Relaxed structures from a DFT study of interstitial F in amorphous In-Ga-Zn oxide (In:Ga:Zn = 2:3:1)

They can include metastable forms and reference structures, such as a clean host or a free molecule. Learned potentials proposed many of the starting structures, and made any amorphous part.

A periodic cell (FGa36In24O102Zn12, charge -1), relaxed in r2SCAN:
175
Lattice="13.1329 0 0 0 13.1329 0 0 0 13.1329" pbc="T T T"
In 2.315 3.294 0.048
O 9.514 3.769 0.217
O 3.744 1.816 0.367
Ga 9.938 1.931 0.417
In 7.276 7.234 0.439
In 7.38 3.698 0.515
Ga 5.151 9.34 0.458
Ga 3.955 12.401 0.512
O 12.457 9.195 0.622
O 10.272 11.561 0.622
O 0.447 0.057 0.662
Ga 7.082 0.033 0.784
O 11.694 5.419 0.763
Ga 12.752 1.649 0.875
O 3.536 4.914 1.083
Zn 2.743 6.769 1.058
In 12.613 7.267 1.144
In 8.331 10.312 1.055
O 8.212 1.508 1.156
O 4.814 10.963 1.268
O 2 10.669 1.421
O 0.711 2.992 1.482
O 11.118 1.018 1.639
Ga 9.978 5.001 1.644
O 9.079 6.675 1.593
O 3.826 8.36 1.649
O 6.638 8.97 1.599
O 5.781 3.171 1.856
O 7.472 11.861 2.05
Ga 4.398 1.618 2.083
O 6.069 6.338 2.139
Ga 11.034 12.259 2.145
O 3.367 13.094 2.129
O 0.982 6.196 2.216
O 5.951 0.649 2.449
O 8.293 4.215 2.482
Zn 13.015 4.486 2.517
In 1.323 12.399 2.467
Ga 2.901 9.67 2.653
In 4.601 4.694 2.842
O 9.434 9.866 2.777
O 12.518 11.341 2.79
Zn 9.813 8.014 2.941
Zn 5.4 8.003 2.968
In 7.29 2.239 3.141
O 11.105 4.825 3.198
O 11.835 8.027 3.192
In 5.622 11.713 3.164
O 3.58 2.688 3.369
O 1.42 8.811 3.463
In 7.581 5.896 3.579
O 9.874 12.438 3.598
Ga 12.795 9.677 3.715
O 0.875 0.87 3.76
Ga 1.687 6.968 3.757
Ga 1.825 2.4 3.906
O 3.398 6.292 3.877
O 4.156 10.222 3.857
O 0.98 3.966 4.091
Ga 8.823 10.9 4.16
O 8.937 2.136 4.31
O 8.812 7.323 4.431
O 5.858 4.952 4.454
Zn 11.873 6.588 4.493
O 6.986 10.682 4.533
O 1.862 11.681 4.505
Ga 10.124 0.824 4.596
O 11.499 2.119 4.876
In 10.228 3.82 4.89
O 5.719 7.884 4.865
O 4.725 12.614 4.9
O 6.182 2.388 4.973
O 0.602 6.489 5.139
O 8.36 4.743 5.43
Ga 3.476 11.32 5.376
Ga 1.388 0.067 5.518
In 4.523 1.393 5.54
O 12.574 10.057 5.461
Ga 6.011 9.525 5.63
O 2.429 1.731 5.708
Ga 1.075 4.811 5.72
In 4.589 6.203 5.654
O 9.652 10.596 5.779
O 11.098 5.606 5.907
Ga 6.779 3.857 5.953
Zn 9.274 6.4 6.076
O 10.393 0.172 6.299
In 11.528 11.553 6.309
O 2.728 4.591 6.54
O 4.399 10.088 6.478
O 13.046 0.271 6.592
Ga 11.58 1.708 6.695
Zn 8.887 9.222 6.712
O 0.15 3.633 6.879
O 2.571 12.292 6.935
O 5.722 5.002 6.976
O 10.463 3.354 7.15
O 3.594 7.194 7.171
O 7.013 9.35 7.184
Zn 1.905 2.784 7.342
O 7.502 2.635 7.377
O 9.477 7.657 7.473
O 4.778 1.291 7.626
Ga 3.683 8.924 7.685
In 11.95 4.945 7.808
O 0.555 6.29 8.018
O 1.913 9.284 8.05
Zn 1.4 11.115 8.004
Ga 8.967 3.411 8.201
O 12.576 11.486 8.314
In 2.653 5.714 8.369
O 11.606 1.38 8.48
Ga 6.259 1.865 8.548
O 8.363 5.117 8.528
Ga 13.006 0.21 8.655
Ga 0.835 7.966 8.75
O 1.413 1.399 8.774
In 3.404 0.235 8.853
In 6.319 5.458 8.879
Ga 6.641 8.987 8.942
Ga 9.079 6.767 9.022
O 10.854 5.922 9.235
O 4.795 8.911 9.189
O 2.463 3.752 9.275
O 7.23 7.303 9.413
O 5.944 3.444 9.47
O 12.502 8.72 9.536
O 4.401 5.662 9.695
O 4.696 11.868 9.741
O 2 11.974 9.746
O 7.108 0.668 9.775
O 9.285 2.736 9.895
Ga 4.19 3.609 10.038
O 2.053 7.164 9.993
O 7.559 10.177 10.046
Zn 12.183 10.649 10.043
O 12.543 3.538 10.129
Ga 1.122 2.755 10.15
Ga 11.528 7.321 10.231
O 4.185 1.638 10.339
O 9.771 7.897 10.407
O 12.481 0.182 10.523
In 11.195 1.875 10.473
In 4.124 7.8 10.837
Ga 3.372 11.083 10.776
In 6.464 11.961 10.824
Ga 8.059 1.799 10.899
Ga 8.958 9.421 11.035
O 10.376 10.679 11.069
O 2.88 9.46 11.445
O 12.586 6.517 11.461
Ga 1.446 6.444 11.616
O 1.439 1.918 11.729
O 0.046 10.936 11.73
In 0.988 12.931 11.744
O 9.584 1.056 11.828
O 4.225 3.712 11.881
F 5.257 10.529 11.91
Ga 4.948 1.8 12.04
Zn 9.669 12.272 11.984
O 6.785 2.402 12.061
In 12.255 4.491 12.083
O 1.222 4.661 12.052
O 3.393 6.432 12.192
O 2.873 12.154 12.23
O 5.581 8.005 12.391
O 7.803 12.011 12.448
O 11.712 2.462 12.634
Ga 4.716 5.279 12.723
O 6.552 5.386 12.699
O 8.548 8.878 12.729
O 5.511 0.082 12.765
Zn 11.528 10.451 12.781
In 1.28 9.675 12.859
O 1.307 7.584 13.091

A periodic cell (FGa36In24O102Zn12, charge -1), relaxed in HSE06:
175
Lattice="13.1329 0 0 0 13.1329 0 0 0 13.1329" pbc="T T T"
In 2.319 3.294 0.053
O 9.505 3.761 0.224
O 3.76 1.852 0.371
Ga 9.93 1.929 0.417
In 7.268 7.236 0.442
In 7.382 3.696 0.516
Ga 5.147 9.342 0.468
Ga 3.958 12.403 0.511
O 12.454 9.164 0.583
O 10.264 11.547 0.633
O 0.444 0.067 0.67
O 11.69 5.439 0.744
Ga 7.074 0.04 0.77
Ga 12.74 1.652 0.874
Zn 2.749 6.772 1.046
O 3.552 4.925 1.082
In 12.626 7.261 1.147
In 8.327 10.306 1.07
O 8.203 1.505 1.152
O 4.788 10.958 1.279
O 1.975 10.661 1.428
O 0.695 3.002 1.455
O 11.109 1.008 1.631
Ga 9.983 5.007 1.627
O 9.082 6.674 1.556
O 6.636 8.972 1.592
O 3.823 8.363 1.658
O 5.8 3.178 1.866
O 7.443 11.855 2.016
Ga 4.399 1.62 2.082
O 6.078 6.346 2.147
O 3.352 13.11 2.108
O 0.983 6.208 2.227
Ga 11.024 12.26 2.15
O 5.944 0.651 2.464
O 8.304 4.212 2.475
Zn 13.034 4.477 2.526
In 1.322 12.405 2.467
Ga 2.902 9.679 2.651
In 4.603 4.694 2.842
O 9.407 9.861 2.793
O 12.514 11.339 2.777
Zn 9.808 8.007 2.917
Zn 5.41 8.006 2.97
In 7.277 2.236 3.143
O 11.107 4.812 3.182
O 11.836 8.037 3.182
In 5.625 11.714 3.161
O 3.577 2.712 3.334
O 1.426 8.816 3.474
In 7.581 5.866 3.561
O 9.87 12.433 3.609
Ga 12.799 9.683 3.715
O 0.9 0.875 3.765
Ga 1.699 6.976 3.764
Ga 1.859 2.394 3.925
O 3.402 6.287 3.895
O 4.157 10.234 3.852
O 0.994 3.949 4.098
Ga 8.834 10.893 4.188
O 8.918 2.126 4.304
O 5.857 4.961 4.447
O 8.807 7.286 4.386
Zn 11.886 6.576 4.465
O 6.992 10.701 4.542
O 1.867 11.69 4.499
Ga 10.1 0.82 4.612
O 11.466 2.115 4.885
In 10.217 3.816 4.875
O 5.721 7.913 4.872
O 4.731 12.604 4.898
O 6.161 2.399 4.977
O 0.606 6.473 5.128
O 8.362 4.729 5.426
O 12.563 10.084 5.45
Ga 3.473 11.319 5.371
Ga 1.396 0.069 5.521
In 4.553 1.357 5.58
In 4.623 6.232 5.646
Ga 6.007 9.55 5.638
O 2.465 1.722 5.708
Ga 1.089 4.805 5.716
O 9.66 10.602 5.806
O 11.084 5.607 5.877
Ga 6.781 3.859 5.953
Zn 9.27 6.412 6.043
O 10.395 0.167 6.306
In 11.535 11.562 6.325
O 4.383 10.079 6.473
O 13.049 0.277 6.589
O 2.716 4.571 6.564
Ga 11.566 1.712 6.702
Zn 8.873 9.26 6.771
O 0.14 3.65 6.871
O 2.574 12.292 6.928
O 5.753 5.036 6.96
O 10.46 3.362 7.15
O 3.592 7.183 7.158
O 6.995 9.388 7.202
Zn 1.892 2.788 7.341
O 7.502 2.639 7.382
O 9.432 7.65 7.461
O 4.802 1.247 7.645
Ga 3.677 8.908 7.679
In 11.944 4.979 7.753
O 0.562 6.296 8.011
O 1.913 9.276 8.048
Zn 1.415 11.114 8.005
Ga 8.971 3.408 8.208
O 12.586 11.497 8.318
In 2.653 5.71 8.366
O 11.612 1.382 8.483
Ga 6.272 1.857 8.557
O 8.357 5.098 8.581
Ga 13.012 0.22 8.655
O 1.424 1.399 8.772
Ga 0.837 7.962 8.752
In 3.413 0.234 8.872
In 6.313 5.448 8.875
Ga 6.627 8.976 8.948
Ga 9.071 6.759 9.014
O 10.862 5.938 9.186
O 4.784 8.889 9.187
O 2.452 3.757 9.293
O 5.924 3.44 9.448
O 7.22 7.294 9.393
O 12.502 8.707 9.538
O 4.397 5.649 9.675
O 2.016 11.978 9.741
O 7.113 0.662 9.781
O 4.698 11.866 9.762
O 9.291 2.706 9.888
Ga 4.182 3.615 10.037
O 2.055 7.162 9.992
O 7.56 10.16 10.046
Zn 12.188 10.639 10.045
Ga 1.127 2.739 10.157
O 12.553 3.514 10.172
Ga 11.527 7.304 10.221
O 4.183 1.641 10.344
O 9.768 7.88 10.405
O 12.505 0.205 10.523
In 11.202 1.877 10.475
Ga 3.364 11.096 10.79
In 6.474 11.945 10.805
Ga 8.071 1.784 10.907
In 4.11 7.817 10.85
Ga 8.962 9.407 11.038
O 10.373 10.668 11.071
O 12.594 6.485 11.428
O 2.876 9.473 11.456
Ga 1.445 6.44 11.609
O 1.453 1.915 11.738
O 0.051 10.944 11.736
O 9.596 1.051 11.83
In 0.983 12.938 11.762
O 4.235 3.719 11.874
F 5.268 10.539 11.928
Ga 4.952 1.811 12.039
Zn 9.66 12.261 11.994
O 6.794 2.405 12.056
In 12.283 4.478 12.101
O 1.234 4.668 12.081
O 3.4 6.432 12.18
O 2.865 12.165 12.236
O 5.57 8.011 12.396
O 7.79 12.041 12.421
O 11.703 2.466 12.643
Ga 4.718 5.279 12.719
O 6.551 5.388 12.721
O 8.53 8.893 12.732
O 5.499 0.098 12.784
Zn 11.528 10.452 12.785
In 1.27 9.672 12.863
O 1.308 7.581 13.082

A periodic cell (Ga36In24O102Zn12), relaxed in r2SCAN:
174
Lattice="13.1329 0 0 0 13.1329 0 0 0 13.1329" pbc="T T T"
In 2.305 3.252 0.052
O 9.507 3.767 0.21
O 3.744 1.745 0.344
Ga 9.932 1.928 0.414
In 7.27 7.249 0.436
In 7.375 3.718 0.504
Ga 3.937 12.446 0.457
Ga 5.07 9.245 0.555
O 12.476 9.196 0.647
O 10.278 11.544 0.627
O 0.443 0.062 0.696
Ga 7.083 0.017 0.777
O 11.691 5.417 0.761
Ga 12.729 1.648 0.914
O 4.93 10.992 0.997
O 8.207 1.495 1.135
O 3.51 4.862 1.087
Zn 2.711 6.713 1.087
In 8.311 10.286 1.076
In 12.604 7.262 1.153
O 2.04 10.662 1.431
O 0.706 2.985 1.492
Ga 9.976 4.995 1.64
O 9.059 6.66 1.605
O 6.606 8.931 1.65
O 11.099 1.01 1.651
O 3.796 8.323 1.689
O 5.77 3.162 1.831
Ga 4.407 1.607 2.071
O 6.04 6.319 2.128
O 7.473 11.85 2.055
O 3.419 13.035 2.13
O 0.974 6.189 2.227
Ga 11.03 12.243 2.154
O 5.962 0.637 2.402
O 8.279 4.201 2.469
Zn 13.006 4.476 2.53
In 1.338 12.381 2.477
Ga 2.849 9.631 2.695
In 4.595 4.673 2.846
O 9.432 9.859 2.787
O 12.524 11.33 2.796
Zn 5.401 7.961 3.027
Zn 9.798 8.004 2.951
In 7.298 2.229 3.121
In 5.611 11.704 3.111
O 11.098 4.818 3.195
O 11.822 8.022 3.203
O 3.579 2.669 3.349
O 1.393 8.788 3.497
In 7.577 5.881 3.566
O 9.876 12.429 3.609
Ga 12.765 9.672 3.733
O 0.896 0.856 3.761
Ga 1.674 6.942 3.781
O 4.177 10.234 3.78
Ga 1.834 2.393 3.912
O 3.395 6.286 3.877
O 0.987 3.958 4.095
Ga 8.813 10.897 4.167
O 8.94 2.133 4.298
O 8.789 7.315 4.431
O 5.853 4.947 4.452
Zn 11.862 6.59 4.508
O 6.975 10.674 4.518
O 1.874 11.66 4.501
Ga 10.126 0.823 4.598
O 11.504 2.118 4.875
In 10.227 3.816 4.892
O 5.707 7.873 4.914
O 4.741 12.606 4.867
O 6.181 2.378 4.952
O 0.591 6.471 5.161
O 8.356 4.734 5.422
Ga 3.498 11.321 5.353
Ga 1.399 0.057 5.516
In 4.539 1.37 5.545
O 12.578 10.064 5.481
Ga 6.035 9.524 5.643
O 2.446 1.724 5.711
Ga 1.07 4.792 5.728
In 4.574 6.174 5.668
O 9.645 10.598 5.784
Ga 6.779 3.845 5.941
O 11.088 5.605 5.914
Zn 9.257 6.396 6.075
O 10.395 0.183 6.307
In 11.512 11.559 6.311
O 4.39 10.07 6.443
O 2.726 4.587 6.545
O 13.057 0.263 6.59
Ga 11.588 1.714 6.696
Zn 8.896 9.228 6.734
O 0.147 3.625 6.894
O 2.591 12.284 6.921
O 5.711 4.971 6.977
O 10.465 3.353 7.15
O 3.582 7.182 7.176
O 7.021 9.395 7.212
Zn 1.907 2.773 7.341
O 7.506 2.629 7.369
O 9.461 7.649 7.475
O 4.81 1.215 7.627
Ga 3.677 8.916 7.665
In 11.944 4.947 7.812
Zn 1.372 11.098 7.921
O 0.56 6.284 8.066
O 1.913 9.28 8.061
Ga 8.967 3.413 8.194
O 12.571 11.479 8.31
In 2.645 5.712 8.378
O 11.63 1.391 8.482
Ga 6.268 1.861 8.537
O 8.355 5.115 8.529
Ga 13.008 0.199 8.65
O 1.423 1.379 8.78
Ga 0.834 7.968 8.771
In 3.408 0.214 8.854
In 6.313 5.453 8.871
Ga 9.071 6.764 9.027
Ga 6.631 8.991 8.955
O 10.848 5.923 9.24
O 4.782 8.913 9.174
O 2.46 3.744 9.272
O 7.215 7.303 9.414
O 5.936 3.435 9.462
O 12.498 8.718 9.552
O 4.394 5.655 9.704
O 1.996 11.941 9.681
O 7.127 0.677 9.776
O 9.295 2.744 9.892
O 4.713 11.792 9.893
Ga 4.184 3.602 10.027
O 2.075 7.209 10.033
Zn 12.177 10.647 10.044
Ga 1.12 2.743 10.139
O 12.547 3.533 10.141
O 7.512 10.169 10.113
Ga 11.521 7.316 10.241
O 4.187 1.62 10.316
O 9.759 7.896 10.412
O 12.458 0.155 10.521
In 11.195 1.873 10.472
In 4.155 7.789 10.826
Ga 3.253 11.087 10.763
In 6.513 12.02 10.825
Ga 8.069 1.825 10.9
Ga 8.949 9.412 11.064
O 10.374 10.665 11.084
O 12.594 6.514 11.465
Ga 1.451 6.451 11.627
O 3.063 9.504 11.619
O 1.426 1.914 11.725
O 0.075 10.913 11.729
O 9.576 1.046 11.824
In 0.925 12.947 11.782
O 4.209 3.681 11.876
Ga 4.957 1.795 12.012
O 6.783 2.428 12.047
Zn 9.68 12.265 12.004
In 12.274 4.484 12.09
O 1.248 4.671 12.069
O 3.459 6.473 12.243
O 2.823 12.195 12.204
O 5.663 8.262 12.279
O 7.803 11.957 12.463
O 11.711 2.451 12.644
O 5.536 0.063 12.679
Ga 4.698 5.228 12.742
O 6.526 5.422 12.689
O 8.575 8.853 12.765
Zn 11.53 10.424 12.784
In 1.294 9.666 12.891
O 1.316 7.58 13.104
